Relaxed structures from a DFT study of Ir on Co's site in Co (P63/mmc)

They can include metastable forms and reference structures, such as a clean host or a free molecule. Learned potentials proposed many of the starting structures, and made any amorphous part.

A periodic cell (Co95Ir, net moment 161.9 μB), relaxed in RPBE:
96
Lattice="10.0649 0 0 -5.0325 8.7165 0 0 0 12.2159" pbc="T T T"
Ir 0.004 1.454 1.013
Co 2.562 1.45 1.013
Co 5.036 1.454 1.013
Co 7.51 1.45 1.013
Co 3.782 3.635 1.013
Co 6.29 3.635 1.013
Co -1.273 3.672 1.013
Co 1.28 3.672 1.013
Co -2.512 5.813 1.013
Co 0.004 5.819 1.013
Co 2.52 5.812 1.013
Co 5.036 5.808 1.013
Co -3.746 7.957 1.013
Co -1.249 7.988 1.013
Co 1.256 7.988 1.013
Co 3.754 7.957 1.013
Co 2.523 2.909 3.049
Co 5.036 2.906 3.049
Co 7.549 2.909 3.049
Co 3.777 5.086 3.049
Co 6.295 5.086 3.049
Co 5.036 7.261 3.049
Co 1.281 0.716 3.084
Co 3.783 0.727 3.054
Co 6.289 0.726 3.054
Co 8.791 0.716 3.085
Co 0.004 2.929 3.084
Co -1.256 5.091 3.054
Co 1.263 5.091 3.054
Co -2.509 7.261 3.054
Co 0.004 7.265 3.054
Co 2.516 7.261 3.054
Co 0.004 1.454 5.091
Co 2.524 1.456 5.093
Co 5.036 1.455 5.088
Co 7.548 1.456 5.093
Co -1.259 3.636 5.093
Co 1.266 3.636 5.093
Co 3.779 3.634 5.084
Co 6.293 3.634 5.084
Co -2.514 5.812 5.088
Co 0.004 5.812 5.089
Co 2.521 5.812 5.088
Co 5.036 5.811 5.084
Co -3.771 7.986 5.093
Co -1.255 7.992 5.089
Co 1.262 7.992 5.089
Co 3.778 7.986 5.093
Co 1.264 0.726 7.12
Co 3.78 0.726 7.12
Co 6.292 0.726 7.121
Co 8.808 0.726 7.121
Co 0.004 2.91 7.121
Co 2.521 2.908 7.12
Co 5.036 2.907 7.12
Co 7.551 2.908 7.121
Co -1.254 5.089 7.121
Co 1.261 5.089 7.12
Co 3.779 5.086 7.12
Co 6.294 5.086 7.121
Co -2.51 7.264 7.121
Co 0.004 7.265 7.12
Co 2.517 7.264 7.121
Co 5.036 7.263 7.121
Co 2.524 1.457 9.149
Co 7.548 1.457 9.149
Co -1.259 3.636 9.149
Co 1.266 3.636 9.149
Co -3.771 7.986 9.149
Co 3.778 7.986 9.149
Co 0.004 1.454 9.15
Co 5.036 1.455 9.154
Co 3.779 3.634 9.158
Co 6.293 3.634 9.158
Co -2.514 5.812 9.154
Co 0.004 5.812 9.153
Co 2.521 5.812 9.154
Co 5.036 5.811 9.158
Co -1.255 7.992 9.153
Co 1.262 7.992 9.153
Co 1.281 0.716 11.157
Co 3.783 0.727 11.187
Co 6.289 0.726 11.187
Co 8.791 0.716 11.157
Co 0.004 2.929 11.157
Co 2.523 2.909 11.192
Co 5.036 2.906 11.192
Co 7.549 2.909 11.192
Co -1.256 5.091 11.187
Co 1.263 5.091 11.187
Co 3.777 5.086 11.192
Co 6.295 5.086 11.192
Co -2.509 7.261 11.187
Co 0.004 7.265 11.188
Co 2.516 7.261 11.188
Co 5.036 7.261 11.192

A periodic cell (Co95Ir, net moment 156.7 μB), relaxed in RPBE:
96
Lattice="10.0649 0 0 -5.0325 8.7165 0 0 0 12.2159" pbc="T T T"
Co 2.557 1.45 1.018
Co 7.508 1.45 1.018
Ir 0 1.453 1.018
Co 5.032 1.453 1.018
Co 3.778 3.634 1.018
Co 6.286 3.634 1.018
Co -1.276 3.668 1.018
Co 1.276 3.668 1.018
Co -2.516 5.811 1.018
Co 0 5.817 1.018
Co 2.516 5.811 1.018
Co 5.032 5.806 1.018
Co -3.752 7.957 1.018
Co -1.253 7.987 1.018
Co 1.253 7.987 1.018
Co 3.752 7.957 1.018
Co 1.279 0.714 3.088
Co 3.779 0.725 3.059
Co 6.286 0.725 3.059
Co 8.786 0.714 3.088
Co 0 2.929 3.088
Co 2.52 2.908 3.056
Co 5.032 2.905 3.055
Co 7.545 2.908 3.056
Co -1.259 5.09 3.059
Co 1.259 5.09 3.059
Co 3.774 5.085 3.055
Co 6.291 5.085 3.055
Co -2.512 7.26 3.059
Co 0 7.264 3.059
Co 2.512 7.26 3.059
Co 5.032 7.26 3.056
Co 0 1.453 5.097
Co 2.521 1.455 5.097
Co 5.032 1.454 5.093
Co 7.544 1.455 5.097
Co -1.263 3.634 5.097
Co 1.263 3.634 5.097
Co 3.776 3.633 5.089
Co 6.289 3.633 5.089
Co -2.517 5.81 5.093
Co 0 5.811 5.094
Co 2.517 5.81 5.093
Co 5.032 5.809 5.089
Co -3.774 7.985 5.097
Co -1.259 7.99 5.094
Co 1.258 7.99 5.094
Co 3.774 7.985 5.097
Co 1.261 0.725 7.126
Co 3.777 0.724 7.126
Co 6.288 0.724 7.126
Co 8.804 0.725 7.126
Co 0 2.909 7.126
Co 2.518 2.906 7.126
Co 5.032 2.906 7.126
Co 7.547 2.906 7.126
Co -1.258 5.088 7.126
Co 1.258 5.088 7.126
Co 3.775 5.084 7.126
Co 6.29 5.084 7.126
Co -2.513 7.263 7.126
Co 0 7.264 7.126
Co 2.513 7.263 7.126
Co 5.032 7.262 7.126
Co 0 1.453 9.154
Co 2.521 1.455 9.154
Co 5.032 1.454 9.159
Co 7.544 1.455 9.154
Co -1.263 3.634 9.154
Co 1.263 3.634 9.154
Co 3.776 3.633 9.163
Co 6.289 3.633 9.163
Co -2.517 5.81 9.159
Co 0 5.811 9.158
Co 2.517 5.81 9.159
Co 5.032 5.809 9.163
Co -3.774 7.985 9.154
Co -1.259 7.99 9.158
Co 1.258 7.99 9.158
Co 3.774 7.985 9.154
Co 1.279 0.714 11.164
Co 3.779 0.725 11.193
Co 6.286 0.725 11.193
Co 8.786 0.714 11.164
Co 0 2.929 11.164
Co 2.52 2.908 11.196
Co 5.032 2.905 11.197
Co 7.545 2.908 11.196
Co -1.259 5.09 11.193
Co 1.259 5.09 11.193
Co 3.774 5.085 11.197
Co 6.291 5.085 11.197
Co -2.512 7.26 11.193
Co 0 7.264 11.193
Co 2.512 7.26 11.193
Co 5.032 7.26 11.196

A periodic cell (Co95Ir, net moment 149.7 μB), relaxed in PBEsol:
96
Lattice="9.825 0 0 -4.9125 8.5087 0 0 0 11.9028" pbc="T T T"
Ir 0 1.418 0.992
Co 2.497 1.415 0.992
Co 4.912 1.418 0.992
Co 7.328 1.415 0.992
Co 3.688 3.548 0.992
Co 6.137 3.548 0.992
Co -1.246 3.582 0.992
Co 1.246 3.582 0.992
Co -2.456 5.673 0.992
Co 0 5.678 0.992
Co 2.456 5.673 0.992
Co 4.912 5.668 0.992
Co -3.661 7.766 0.992
Co -1.223 7.797 0.992
Co 1.223 7.797 0.992
Co 3.661 7.766 0.992
Co 1.251 0.696 3.01
Co 3.69 0.708 2.981
Co 6.135 0.708 2.981
Co 8.574 0.696 3.01
Co 2.46 2.838 2.978
Co 4.912 2.836 2.977
Co 7.365 2.838 2.978
Co 0 2.862 3.01
Co -1.23 4.969 2.981
Co 1.23 4.969 2.981
Co 3.684 4.964 2.977
Co 6.141 4.964 2.977
Co -2.452 7.087 2.981
Co 0 7.091 2.98
Co 2.452 7.087 2.981
Co 4.912 7.087 2.978
Co 0 1.418 4.967
Co 2.461 1.421 4.967
Co 4.912 1.419 4.963
Co 7.364 1.421 4.967
Co -1.233 3.548 4.967
Co 1.233 3.548 4.967
Co 3.686 3.546 4.959
Co 6.139 3.546 4.959
Co -2.457 5.672 4.963
Co 0 5.672 4.963
Co 2.457 5.672 4.963
Co 4.912 5.67 4.959
Co -3.685 7.794 4.967
Co -1.228 7.8 4.963
Co 1.228 7.8 4.963
Co 3.685 7.794 4.967
Co 1.231 0.708 6.943
Co 3.686 0.707 6.943
Co 6.139 0.707 6.943
Co 8.594 0.708 6.943
Co 0 2.839 6.943
Co 2.458 2.837 6.943
Co 4.912 2.837 6.943
Co 7.367 2.837 6.943
Co -1.227 4.966 6.943
Co 1.227 4.966 6.943
Co 3.685 4.963 6.943
Co 6.14 4.963 6.943
Co -2.454 7.09 6.943
Co 0 7.091 6.943
Co 2.454 7.09 6.943
Co 4.912 7.089 6.943
Co 0 1.418 8.919
Co 2.461 1.421 8.92
Co 4.912 1.419 8.924
Co 7.364 1.421 8.92
Co -1.233 3.548 8.92
Co 1.233 3.548 8.92
Co 3.686 3.546 8.927
Co 6.139 3.546 8.927
Co -2.457 5.672 8.924
Co 0 5.672 8.923
Co 2.457 5.672 8.924
Co 4.912 5.67 8.927
Co -3.685 7.794 8.92
Co -1.228 7.8 8.923
Co 1.228 7.8 8.923
Co 3.685 7.794 8.92
Co 1.251 0.696 10.877
Co 3.69 0.708 10.906
Co 6.135 0.708 10.906
Co 8.574 0.696 10.877
Co 2.46 2.838 10.908
Co 4.912 2.836 10.91
Co 7.365 2.838 10.908
Co 0 2.862 10.877
Co -1.23 4.969 10.906
Co 1.23 4.969 10.906
Co 3.684 4.964 10.91
Co 6.141 4.964 10.91
Co -2.452 7.087 10.906
Co 0 7.091 10.906
Co 2.452 7.087 10.906
Co 4.912 7.087 10.908
